Relaxed structures from a DFT study of interstitial C inside the layer in free-standing monolayer InSe

They can include metastable forms and reference structures, such as a clean host or a free molecule. Learned potentials proposed many of the starting structures, and made any amorphous part.

A slab (CIn72Se72, charge +1, net moment 1 μB), relaxed in HSE06:
145
Lattice="24.2335 0 0 -12.1167 20.9868 0 0 0 21" pbc="T T F"
Se 0.069 2.672 7.509
Se -9.77 19.711 7.511
Se 8.127 2.341 7.846
Se 4.096 2.365 7.784
Se 6.091 5.868 7.845
Se 2.071 5.951 7.8
Se -5.928 19.805 7.8
Se 12.146 2.33 7.904
Se -2.028 5.836 7.855
Se 10.119 5.842 7.886
Se 14.144 5.824 7.903
Se 18.174 5.812 7.897
Se -4.04 9.331 7.875
Se 12.115 9.337 7.903
Se 16.154 9.326 7.893
Se 0.005 9.361 7.857
Se 4.066 9.383 7.876
Se 8.09 9.354 7.904
Se -6.057 12.824 7.875
Se -2.007 12.833 7.882
Se 14.12 12.834 7.897
Se 2.038 12.85 7.911
Se 6.07 12.857 7.943
Se -8.078 16.313 7.856
Se -4.008 16.311 7.857
Se 0.03 16.327 7.912
Se -1.959 19.817 7.876
Se 2.052 19.815 7.943
Se 20.186 2.243 7.967
Se 16.173 2.309 7.956
Se 10.086 12.852 7.956
Se 4.077 16.345 7.997
Se 8.086 16.364 8.039
Se 12.035 16.36 7.965
Se 6.097 19.808 8.04
In 0.611 0.354 8.374
Se 10.208 19.884 8.752
In 4.198 0.009 8.999
In 2.106 3.632 8.999
In 8.155 0.015 9.113
In -2 3.492 9.08
In 6.118 3.533 9.077
In 10.125 3.511 9.137
In -4.044 7.005 9.131
In 0.005 7.027 9.085
In 8.103 7.013 9.137
In 4.091 7.056 9.113
In -6.057 10.495 9.138
In -2.02 10.501 9.13
In 2.026 10.507 9.138
In -8.073 13.982 9.131
In -4.033 13.988 9.13
In -10.094 17.51 9.081
In -6.029 17.478 9.085
In -2.005 17.488 9.138
In 12.14 0.006 9.171
In 14.143 3.504 9.177
In 18.176 3.512 9.19
In 12.129 7.003 9.155
In 16.156 6.998 9.153
In 6.075 10.511 9.17
In 10.106 10.497 9.177
In 14.138 10.493 9.153
In 0.003 13.993 9.16
In 4.039 13.992 9.21
In 8.067 13.984 9.238
In 12.129 13.985 9.19
In 2.02 17.49 9.21
In 4.027 20.982 9.239
In 6.055 17.487 9.322
In 19.99 0.096 9.486
In 10.078 17.263 9.485
C 11.502 20.632 9.957
In 1.999 3.468 11.799
In -8.113 20.984 11.799
In 8.065 0.008 11.91
In 6.07 3.505 11.875
In 10.095 3.502 11.938
In 22.197 3.481 11.888
In -0.004 6.993 11.881
In 4.039 6.981 11.91
In 8.08 6.992 11.938
In 20.183 6.998 11.93
In -2.026 10.488 11.929
In 2.008 10.478 11.939
In 18.173 10.493 11.939
In -4.048 13.989 11.93
In 16.152 13.98 11.93
In -6.063 17.487 11.882
In -2.039 17.487 11.939
In 14.112 17.483 11.889
In 12.086 0.003 11.97
In 14.124 3.505 11.976
In 18.162 3.511 11.996
In 12.117 6.996 11.956
In 16.149 7 11.953
In 6.045 10.465 11.969
In 10.097 10.48 11.976
In 14.137 10.486 11.953
In -0.017 13.982 11.959
In 4.014 13.964 12.008
In 8.043 13.951 12.043
In 12.122 13.974 11.996
In 1.984 17.482 12.008
In 3.986 20.978 12.043
In 6.021 17.468 12.126
In 11.828 20.82 12.082
In 20.062 0.004 12.263
In 10.034 17.371 12.262
Se -0.011 2.262 13.054
Se 4.009 2.315 13.052
Se -2.009 5.806 13.133
Se 2 5.767 13.101
Se -8.093 16.344 13.134
Se -10.164 19.848 13.054
Se -6.123 19.836 13.101
Se 8.054 2.334 13.165
Se 12.097 2.337 13.217
Se 16.144 2.346 13.249
Se 6.048 5.809 13.165
Se 10.091 5.827 13.199
Se 14.135 5.838 13.218
Se 18.175 5.851 13.215
Se -4.039 9.321 13.188
Se -0.012 9.297 13.173
Se 4.014 9.289 13.196
Se 8.072 9.308 13.216
Se 12.123 9.322 13.218
Se 16.16 9.33 13.203
Se -6.064 12.828 13.189
Se -2.042 12.813 13.194
Se 1.983 12.792 13.224
Se 10.103 12.808 13.248
Se 14.154 12.814 13.215
Se -4.072 16.329 13.174
Se -0.047 16.309 13.224
Se -2.065 19.819 13.196
Se 20.211 2.421 13.295
Se 6.021 12.773 13.264
Se 3.972 16.285 13.291
Se 12.201 16.293 13.296
Se 1.955 19.815 13.264
Se 7.982 16.222 13.417
Se 5.923 19.789 13.417
Se 9.93 19.723 13.491

A slab (CIn72Se72), relaxed in HSE06:
145
Lattice="24.2335 0 0 -12.1167 20.9868 0 0 0 21" pbc="T T F"
Se 0.179 2.434 7.378
Se 5.89 19.724 7.504
Se 20.153 2.301 7.585
Se 10.051 19.8 7.586
Se 8.073 2.332 7.726
Se 12.106 2.326 7.682
Se 16.15 2.324 7.664
Se 6.082 5.842 7.719
Se 10.107 5.833 7.704
Se 14.142 5.833 7.687
Se 18.174 5.823 7.671
Se -4.021 9.268 7.726
Se -0.021 9.265 7.721
Se 4.038 9.323 7.724
Se 8.086 9.334 7.704
Se 12.13 9.335 7.699
Se 16.167 9.325 7.714
Se -6.073 12.818 7.733
Se -2.045 12.788 7.727
Se 1.986 12.781 7.709
Se 6.049 12.819 7.682
Se 10.104 12.828 7.689
Se 14.139 12.837 7.716
Se -4.085 16.321 7.728
Se -0.049 16.295 7.692
Se 3.983 16.272 7.653
Se 8.069 16.322 7.665
Se 12.111 16.326 7.674
Se -8.121 16.369 7.73
Se -6.124 19.834 7.725
Se -2.076 19.815 7.71
Se 1.947 19.798 7.653
Se 4.045 2.373 7.785
Se 2.06 5.813 7.782
Se -2 5.589 8.082
Se -10.296 19.958 8.086
In 7.891 20.878 8.722
In 23.887 0.328 8.874
In 22.325 3.033 8.871
In 14.135 3.49 8.926
In 18.178 3.483 8.91
In 12.13 7 8.95
In 4.015 13.965 8.938
In 8.071 13.994 8.927
In 1.985 17.469 8.92
In 6.001 17.459 8.895
In 10.086 17.5 8.912
In -0.035 20.979 8.939
In 3.984 20.952 8.895
In 4.047 0.06 9.045
In 1.983 3.477 9.029
In 6.089 3.529 8.999
In 10.109 3.498 8.957
In 20.147 6.949 9.01
In 0.056 6.973 9.04
In 4.081 7.006 8.997
In 8.102 7.009 8.966
In 16.162 6.982 8.95
In -6.04 10.47 8.971
In -2.02 10.456 8.987
In 1.996 10.457 8.974
In 6.065 10.503 8.956
In 10.108 10.502 8.95
In 14.145 10.499 8.96
In -8.089 14.019 8.973
In -4.051 13.984 8.976
In -0.022 13.972 8.96
In 12.108 14.004 8.953
In -6.091 17.507 8.99
In -2.047 17.48 8.961
In 14.072 17.472 9.015
In -4.082 20.984 8.977
C 22.671 1.43 10.553
In 20.55 0.206 11.404
In 14.156 3.487 11.723
In 18.196 3.506 11.712
In 12.138 7.001 11.749
In 10.113 10.509 11.749
In 4.044 14.01 11.736
In 8.078 14.013 11.724
In 2.023 17.491 11.722
In 10.115 17.503 11.714
In 6.063 17.573 11.695
In 4.113 20.949 11.695
In 0.019 20.981 11.737
In 8.077 -0.001 11.782
In 4.105 0.065 11.815
In 6.12 3.538 11.794
In 10.131 3.5 11.756
In 0.089 7.019 11.809
In 4.105 7.028 11.792
In 8.116 7.018 11.765
In 16.167 6.984 11.754
In 20.161 6.964 11.784
In -6.036 10.476 11.776
In -2.01 10.473 11.789
In 2.019 10.493 11.779
In 6.077 10.521 11.756
In 14.148 10.5 11.758
In -8.082 14.018 11.778
In -4.04 13.99 11.774
In -0.003 13.99 11.759
In 12.112 14.007 11.756
In -6.071 17.507 11.793
In -2.022 17.486 11.76
In 14.093 17.474 11.788
In 2.037 3.507 11.887
In -0.176 0.375 12.122
In -1.784 3.155 12.12
Se -1.972 5.702 12.838
Se -10.183 19.925 12.842
Se 6.197 19.901 12.83
Se 16.182 2.312 12.937
Se 8.074 16.356 12.938
Se 8.123 2.336 13.03
Se 12.147 2.325 12.996
Se 20.15 2.281 13.012
Se 10.128 5.834 13.01
Se 14.148 5.816 12.994
Se 18.16 5.797 13.039
Se -4.022 9.293 13.048
Se 12.128 9.334 13.006
Se 16.162 9.317 13.009
Se 4.064 9.363 13.028
Se 8.097 9.352 13.011
Se -6.064 12.82 13.017
Se -2.019 12.818 13.021
Se 2.028 12.837 13.004
Se 10.091 12.842 12.996
Se 14.131 12.835 13.01
Se 6.068 12.855 12.996
Se -4.044 16.325 13.023
Se 0.007 16.326 12.998
Se 4.059 16.35 12.957
Se 12.08 16.326 13.043
Se -2.004 19.821 13.005
Se 2.053 19.825 12.957
Se 10.031 19.809 13.013
Se 4.117 2.383 13.076
Se 2.102 5.871 13.072
Se 6.116 5.863 13.054
Se 0.008 9.334 13.075
Se -8.098 16.353 13.052
Se -6.047 19.823 13.08
Se 0.273 2.49 13.622

A slab (CIn72Se72, charge -1, net moment 1 μB), relaxed in r2SCAN+rVV10:
145
Lattice="24.0428 0 0 -12.0214 20.8217 0 0 0 21" pbc="T T F"
Se 0.036 2.44 7.514
Se 9.924 19.567 7.509
Se -2.009 5.885 7.642
Se 5.912 19.614 7.631
Se 12.01 2.31 7.725
Se 16.027 2.308 7.678
Se 20.066 2.297 7.692
Se 6.015 5.778 7.745
Se 10.018 5.779 7.738
Se 14.025 5.783 7.712
Se 18.035 5.787 7.678
Se -4.026 9.296 7.706
Se 0.002 9.287 7.702
Se 4.005 9.256 7.729
Se 8.017 9.251 7.742
Se 12.025 9.255 7.738
Se 16.026 9.264 7.727
Se -2.03 12.749 7.734
Se 1.991 12.729 7.731
Se 6.006 12.722 7.727
Se 10.025 12.722 7.744
Se -0.036 16.202 7.732
Se 3.977 16.174 7.701
Se 1.955 19.659 7.704
Se 3.98 2.319 7.836
Se 7.992 2.313 7.769
Se 2.01 5.766 7.792
Se 14.014 12.743 7.769
Se -6.048 12.767 7.757
Se -4.06 16.224 7.772
Se 8.031 16.194 7.786
Se 12.003 16.213 7.832
Se -8.084 16.262 7.823
Se -6.106 19.691 7.822
Se -2.061 19.674 7.756
Se -10.216 19.777 8.028
In 23.636 0.23 8.897
In 18.059 3.454 8.942
In -1.949 3.552 8.895
In 7.96 20.728 8.883
In 10.018 3.464 9.016
In 14.043 3.459 8.977
In 4.014 6.948 9.019
In 8.017 6.936 9.017
In 12.033 6.933 9.002
In 16.046 6.929 8.978
In -4.017 6.964 8.972
In -0.015 6.976 8.996
In -6.019 10.432 9.004
In -2.01 10.42 8.99
In 1.996 10.415 9.005
In 6.005 10.413 9.007
In 10.022 10.409 9.016
In 14.029 10.412 9.016
In -4.028 13.898 9.026
In -0.014 13.888 9.005
In 3.999 13.883 9.003
In 8.01 13.87 9.017
In 5.972 17.345 8.992
In -2.029 17.359 9.025
In 1.991 17.351 8.988
In -0.025 20.817 9.003
In 3.98 20.815 8.97
In 3.93 0.034 9.145
In 7.965 0.004 9.051
In 1.914 3.439 9.07
In 6.002 3.484 9.057
In 12.004 13.882 9.055
In 15.999 13.92 9.052
In -6.051 17.374 9.082
In 9.998 17.44 9.064
In 13.955 17.398 9.144
C 22.78 0.73 10.81
In 20.529 0.023 11.615
In 22.266 3.046 11.634
In 18.111 3.425 11.723
In 8.022 -0.001 11.837
In 14.075 3.448 11.761
In 6.031 3.484 11.838
In 10.045 3.461 11.8
In -3.939 6.868 11.753
In -0.038 6.911 11.777
In 8.029 6.936 11.801
In 12.048 6.924 11.786
In 16.072 6.907 11.763
In 4.028 6.953 11.796
In -5.986 10.384 11.788
In -1.997 10.394 11.777
In 1.996 10.4 11.79
In 6.009 10.412 11.792
In 10.029 10.4 11.8
In 14.045 10.391 11.8
In -8.01 13.874 11.837
In -4.006 13.877 11.81
In 0.001 13.88 11.789
In 4.012 13.892 11.788
In 8.013 13.858 11.793
In 12.019 13.857 11.836
In -1.999 17.351 11.809
In 2.021 17.354 11.775
In 6.019 17.402 11.774
In 0.035 20.813 11.786
In 4.107 20.795 11.752
In 4.018 0.017 11.92
In 1.958 3.435 11.89
In 14.013 17.334 11.919
In -6.014 17.353 11.866
In 10.027 17.408 11.884
In 23.959 0.055 12.483
Se -1.98 5.624 12.921
Se 6.166 19.726 12.916
Se 16.084 2.301 13.011
Se 20.11 2.267 12.958
Se 18.069 5.741 13.014
Se 2.02 5.818 13.04
Se 14.057 5.764 13.04
Se -3.987 9.206 13.034
Se 7.994 16.165 13.036
Se 2.055 19.671 13.031
Se 8.045 2.321 13.098
Se 12.062 2.31 13.053
Se 4.037 2.353 13.139
Se 6.029 5.804 13.096
Se 10.041 5.78 13.068
Se -0.003 9.241 13.056
Se 12.035 9.235 13.068
Se 16.051 9.22 13.053
Se 4.01 9.266 13.072
Se 8.017 9.252 13.068
Se -5.999 12.697 13.08
Se -1.998 12.711 13.062
Se 2.006 12.723 13.055
Se 6.003 12.717 13.071
Se 10.008 12.698 13.094
Se 14.033 12.694 13.098
Se 12.001 16.149 13.138
Se -3.991 16.185 13.1
Se 0.015 16.196 13.061
Se 4.018 16.204 13.052
Se -1.974 19.667 13.079
Se -7.998 16.17 13.152
Se -5.98 19.663 13.153
Se -9.945 19.623 13.258
Se 0.087 2.523 13.491
Se 9.883 19.489 13.478

A slab (CIn72Se72, charge -1, net moment 1 μB), relaxed in HSE06:
145
Lattice="24.2335 0 0 -12.1167 20.9868 0 0 0 21" pbc="T T F"
Se 0.043 2.457 7.534
Se 10.01 19.719 7.532
Se 16.152 2.323 7.707
Se 20.221 2.317 7.7
Se 14.137 5.829 7.74
Se 18.18 5.836 7.707
Se -2.023 5.931 7.672
Se -4.057 9.369 7.736
Se -0.002 9.362 7.734
Se 4.007 16.306 7.734
Se 1.973 19.815 7.736
Se 5.966 19.771 7.67
Se 8.056 2.332 7.796
Se 12.105 2.329 7.755
Se 2.026 5.823 7.811
Se 6.062 5.825 7.775
Se 10.098 5.826 7.767
Se 4.036 9.333 7.758
Se 8.08 9.326 7.77
Se 12.12 9.329 7.767
Se 16.152 9.339 7.755
Se 2.004 12.834 7.76
Se 6.051 12.825 7.757
Se 10.102 12.824 7.774
Se 14.125 12.843 7.796
Se -6.095 12.868 7.785
Se -2.048 12.853 7.763
Se -0.038 16.333 7.763
Se 8.086 16.32 7.81
Se -4.093 16.354 7.801
Se -2.076 19.831 7.785
Se 4.013 2.34 7.859
Se 12.097 16.341 7.858
Se -8.15 16.39 7.851
Se -6.152 19.849 7.852
Se -10.296 19.935 8.048
In 23.829 0.231 8.897
In 18.202 3.482 8.942
In -1.966 3.573 8.881
In 8.036 20.9 8.878
In 10.098 3.493 9.023
In 14.154 3.486 8.984
In -4.046 7.02 8.985
In -0.014 7.032 9.008
In 4.044 7.006 9.025
In 8.08 6.993 9.024
In 12.129 6.989 9.009
In 16.174 6.985 8.985
In -6.066 10.514 9.011
In -2.028 10.506 9
In 2.01 10.5 9.011
In 6.052 10.497 9.014
In 10.1 10.492 9.023
In 14.141 10.495 9.023
In -4.061 14.011 9.034
In -0.017 14.001 9.014
In 4.028 13.995 9.011
In 8.071 13.981 9.025
In -2.048 17.498 9.034
In 2.004 17.49 9
In 6.019 17.481 9.009
In -0.023 20.982 9.011
In 4.013 20.979 8.985
In 3.958 0.036 9.147
In 8.03 0.006 9.059
In 1.937 3.48 9.067
In 6.05 3.512 9.062
In 12.1 13.991 9.062
In 16.126 14.029 9.058
In -6.102 17.513 9.087
In 14.063 17.539 9.146
In 10.07 17.568 9.066
C 22.987 0.719 10.817
In 20.708 0.033 11.616
In 22.442 3.047 11.623
In 18.254 3.452 11.736
In 10.124 3.491 11.822
In 14.187 3.475 11.783
In -3.963 6.926 11.781
In -0.044 6.968 11.805
In 4.055 7.012 11.817
In 8.091 6.993 11.822
In 12.144 6.98 11.807
In 16.2 6.962 11.784
In -6.036 10.47 11.809
In -2.017 10.48 11.801
In 2.009 10.487 11.81
In 6.055 10.496 11.813
In 10.106 10.483 11.822
In 14.155 10.474 11.822
In -4.041 13.99 11.832
In -0.003 13.993 11.812
In 4.039 14.004 11.81
In 8.072 13.97 11.816
In -2.019 17.491 11.832
In 2.032 17.493 11.802
In 6.06 17.544 11.805
In 0.032 20.979 11.809
In 4.138 20.954 11.782
In 4.045 0.023 11.936
In 8.082 0.001 11.858
In 1.981 3.479 11.902
In 6.079 3.514 11.858
In -8.077 13.987 11.858
In 12.113 13.966 11.857
In -6.066 17.494 11.886
In 10.095 17.533 11.901
In 14.119 17.473 11.935
In 24.142 0.056 12.505
Se 20.276 2.285 12.944
Se -1.995 5.676 12.924
Se 6.206 19.878 12.923
Se 16.214 2.32 13.008
Se 14.169 5.811 13.039
Se 18.214 5.785 13.009
Se 2.034 5.87 13.045
Se -4.022 9.287 13.036
Se 8.051 16.291 13.044
Se 2.063 19.827 13.036
Se 8.107 2.341 13.098
Se 12.156 2.33 13.053
Se 4.066 2.375 13.134
Se 10.119 5.828 13.067
Se 6.075 5.853 13.094
Se -0.004 9.32 13.056
Se 4.039 9.342 13.071
Se 8.079 9.327 13.068
Se 12.129 9.309 13.067
Se 16.177 9.294 13.053
Se -6.051 12.802 13.08
Se -2.018 12.816 13.064
Se 2.017 12.826 13.056
Se 6.046 12.818 13.071
Se 10.085 12.8 13.093
Se 14.142 12.796 13.097
Se -8.068 16.302 13.149
Se -4.029 16.317 13.101
Se 0.008 16.326 13.064
Se 4.043 16.331 13.056
Se 12.093 16.278 13.134
Se -6.035 19.822 13.15
Se -1.995 19.825 13.08
Se -10.034 19.785 13.25
Se 0.086 2.546 13.468
Se 9.956 19.642 13.466

A slab (CIn72Se72, charge -1, net moment 1 μB), relaxed in HSE06:
145
Lattice="24.2335 0 0 -12.1167 20.9868 0 0 0 21" pbc="T T F"
Se 0.058 2.502 7.488
Se 9.998 19.739 7.649
Se -2.028 5.987 7.688
Se 12.115 2.333 7.834
Se 16.159 2.323 7.802
Se 20.222 2.282 7.81
Se 6.063 5.831 7.829
Se 10.1 5.828 7.835
Se 14.14 5.826 7.817
Se 18.189 5.835 7.782
Se 4.04 9.343 7.817
Se 8.081 9.329 7.837
Se 12.119 9.328 7.835
Se 16.154 9.336 7.821
Se -4.057 9.38 7.797
Se 0.002 9.38 7.791
Se 2.014 12.849 7.827
Se 6.057 12.832 7.833
Se 10.1 12.827 7.846
Se -6.089 12.87 7.838
Se -2.039 12.862 7.826
Se -0.022 16.343 7.838
Se 4.027 16.326 7.83
Se -2.053 19.835 7.85
Se 2.002 19.823 7.831
Se 6.047 19.813 7.836
Se 4.019 2.343 7.907
Se 8.066 2.337 7.852
Se 2.022 5.843 7.857
Se 14.124 12.841 7.855
Se 8.089 16.329 7.9
Se 12.098 16.342 7.918
Se -8.134 16.38 7.9
Se -4.077 16.356 7.856
Se -6.123 19.849 7.899
Se -10.204 19.893 7.966
In 23.982 0.233 8.813
In -1.942 3.642 8.882
In 18.215 3.489 9.024
In 8.046 0.013 9.114
In 12.105 0.002 9.087
In 16.158 0 9.076
In 1.919 3.487 9.091
In 6.051 3.515 9.113
In 10.099 3.497 9.092
In 14.158 3.491 9.071
In -4.039 7.036 9.063
In -0.017 7.049 9.072
In 4.041 7.01 9.079
In 8.077 6.993 9.087
In 12.13 6.989 9.08
In 16.182 6.985 9.055
In -6.064 10.52 9.072
In -2.026 10.513 9.063
In 2.013 10.508 9.071
In 6.052 10.497 9.082
In 10.101 10.492 9.092
In 14.143 10.493 9.087
In -4.057 14.013 9.092
In -0.011 14.005 9.082
In 4.034 14 9.087
In 8.074 13.982 9.105
In 12.105 13.991 9.124
In 16.132 14.023 9.111
In -6.089 17.514 9.134
In -2.04 17.502 9.099
In 2.011 17.495 9.087
In 6.038 17.499 9.101
In 10.087 17.566 9.145
In 8.132 20.939 9.098
In 3.973 0.031 9.175
In 14.082 17.547 9.179
C 23.295 0.73 10.763
In 22.497 2.758 11.501
In 18.269 3.467 11.816
In 8.073 0.007 11.913
In 12.123 -0.001 11.886
In 1.935 3.46 11.934
In 6.065 3.511 11.907
In 10.116 3.494 11.891
In 14.186 3.485 11.87
In -3.934 6.93 11.864
In -0.087 6.949 11.872
In 4.037 7.001 11.87
In 8.081 6.989 11.886
In 12.141 6.981 11.878
In 16.207 6.964 11.854
In -6.036 10.476 11.869
In -2.019 10.481 11.866
In 2 10.478 11.87
In 6.048 10.486 11.881
In 10.103 10.48 11.89
In 14.154 10.474 11.885
In -4.044 13.991 11.891
In -0.008 13.99 11.881
In 4.028 13.982 11.886
In 8.069 13.96 11.897
In 12.112 13.966 11.919
In 16.157 13.982 11.909
In -6.066 17.493 11.932
In -2.027 17.493 11.898
In 2.017 17.488 11.887
In 6.034 17.477 11.897
In 8.183 20.869 11.909
In 4.063 20.977 11.874
In 4.018 0.009 11.973
In 10.089 17.525 11.97
In 14.124 17.481 11.974
In 24.164 0.007 12.564
Se 20.321 2.282 12.98
Se -2.007 5.677 12.998
Se 12.149 2.335 13.129
Se 16.222 2.332 13.101
Se 6.062 5.846 13.148
Se 10.113 5.831 13.135
Se 14.168 5.821 13.115
Se 18.22 5.794 13.082
Se 2.017 5.852 13.081
Se -4.031 9.305 13.101
Se -0.007 9.32 13.112
Se 4.031 9.332 13.13
Se 8.076 9.323 13.134
Se 12.128 9.311 13.135
Se 16.177 9.3 13.116
Se -6.055 12.809 13.141
Se -2.024 12.821 13.127
Se 2.007 12.816 13.127
Se 6.042 12.808 13.146
Se -0.006 16.323 13.139
Se 8.052 16.284 13.137
Se 2.025 19.823 13.132
Se 6.045 19.794 13.14
Se 8.094 2.343 13.157
Se 4.042 2.365 13.156
Se 10.09 12.799 13.163
Se 14.142 12.799 13.157
Se -8.071 16.301 13.188
Se -4.037 16.32 13.16
Se 4.016 16.304 13.15
Se 12.101 16.287 13.187
Se -6.05 19.825 13.188
Se -2.015 19.826 13.15
Se -10.017 19.752 13.341
Se 0.053 2.517 13.503
Se 9.938 19.656 13.512

A slab (CIn72Se72, charge -2), relaxed in r2SCAN+rVV10:
145
Lattice="24.0428 0 0 -12.0214 20.8217 0 0 0 21" pbc="T T F"
Se 20.059 2.3 7.514
Se 0 2.433 7.451
Se -2.014 5.938 7.453
Se 5.87 19.594 7.455
Se 9.914 19.604 7.453
Se 11.997 2.312 7.625
Se 16.017 2.303 7.561
Se 10.01 5.78 7.646
Se 14.019 5.785 7.603
Se 18.033 5.797 7.561
Se -4.038 9.314 7.602
Se 0.001 9.295 7.601
Se 4.001 9.252 7.635
Se 12.019 9.261 7.646
Se 16.016 9.274 7.625
Se 1.987 12.732 7.633
Se 6.008 12.728 7.636
Se -2.04 12.76 7.636
Se -0.05 16.206 7.636
Se 3.971 16.171 7.602
Se 1.935 19.659 7.602
Se 7.973 2.314 7.689
Se 1.997 5.745 7.728
Se 6.005 5.773 7.66
Se 8.015 9.252 7.652
Se 10.023 12.733 7.661
Se -6.064 12.783 7.668
Se 14.002 12.758 7.689
Se -4.079 16.234 7.69
Se 8.043 16.218 7.729
Se -2.083 19.679 7.667
Se 3.945 2.322 7.798
Se 11.981 16.242 7.798
Se -8.109 16.281 7.764
Se -6.134 19.701 7.763
Se -10.261 19.804 8.003
In 18.084 3.439 8.803
In -2.009 3.631 8.793
In -4.001 6.961 8.85
In 7.871 20.746 8.793
In 23.58 0.268 8.932
In 10.009 3.462 8.922
In 14.047 3.454 8.865
In 3.996 6.941 8.932
In 8.006 6.935 8.925
In 12.033 6.932 8.902
In 16.051 6.928 8.865
In -0.048 6.968 8.89
In -6.027 10.44 8.904
In -2.015 10.423 8.885
In 1.991 10.415 8.907
In 5.998 10.416 8.912
In 10.017 10.419 8.926
In 14.026 10.42 8.923
In -4.037 13.904 8.934
In -0.02 13.89 8.906
In 3.995 13.888 8.907
In 8.007 13.888 8.932
In -2.04 17.363 8.934
In 1.986 17.353 8.885
In 5.962 17.376 8.892
In -0.035 20.818 8.904
In 3.99 20.803 8.852
In 7.947 0.008 8.974
In 1.844 3.417 9.034
In 5.979 3.483 8.984
In 11.993 13.901 8.985
In 15.987 13.933 8.975
In -6.068 17.383 9.013
In 9.983 17.514 9.035
In 3.894 0.036 9.102
In 13.936 17.429 9.102
C 22.798 0.722 10.849
In 20.707 0.003 11.475
In -1.671 2.892 11.479
In 14.1 3.437 11.648
In 18.179 3.384 11.584
In -3.895 6.828 11.637
In 16.093 6.89 11.648
In 4.158 20.777 11.639
In 10.052 3.458 11.706
In -0.065 6.89 11.678
In 4.019 6.947 11.707
In 8.025 6.933 11.709
In 12.058 6.918 11.685
In -5.982 10.374 11.686
In -1.998 10.387 11.672
In 1.992 10.397 11.69
In 6.004 10.413 11.696
In 10.029 10.403 11.71
In 14.051 10.385 11.707
In -4.008 13.875 11.718
In -0.001 13.879 11.691
In 4.011 13.895 11.691
In 8.013 13.865 11.707
In -2 17.352 11.718
In 2.024 17.356 11.673
In 6.02 17.43 11.681
In 0.043 20.812 11.685
In 8.02 -0.001 11.759
In 6.027 3.481 11.763
In -8.012 13.874 11.76
In 12.018 13.86 11.764
In -6.019 17.355 11.798
In 4.001 0.014 11.877
In 1.913 3.407 11.867
In 14.008 17.347 11.877
In 10.024 17.459 11.867
In 23.933 0.064 12.535
Se 20.149 2.247 12.833
Se -1.968 5.602 12.836
Se 6.18 19.72 12.841
Se 12.077 2.312 12.948
Se 16.113 2.296 12.875
Se 18.088 5.717 12.874
Se 2.012 5.832 12.948
Se 14.069 5.757 12.928
Se -3.985 9.188 12.912
Se -0.004 9.241 12.947
Se 16.056 9.204 12.948
Se 4.014 16.202 12.948
Se 7.975 16.16 12.949
Se 2.067 19.675 12.914
Se 8.056 2.324 13.015
Se 6.03 5.81 13.012
Se 10.046 5.781 12.969
Se 12.037 9.229 12.969
Se 4.008 9.268 12.977
Se 8.015 9.252 12.972
Se -5.996 12.686 12.988
Se -1.998 12.707 12.961
Se 2.003 12.722 12.955
Se 5.997 12.714 12.977
Se 10.003 12.692 13.012
Se 14.035 12.681 13.015
Se -3.987 16.181 13.014
Se 0.015 16.196 12.961
Se -1.966 19.668 12.987
Se 4.05 2.359 13.078
Se 12.001 16.135 13.078
Se -7.992 16.159 13.087
Se -5.97 19.661 13.087
Se -9.93 19.613 13.241
Se 0.12 2.545 13.549
Se 9.875 19.447 13.545
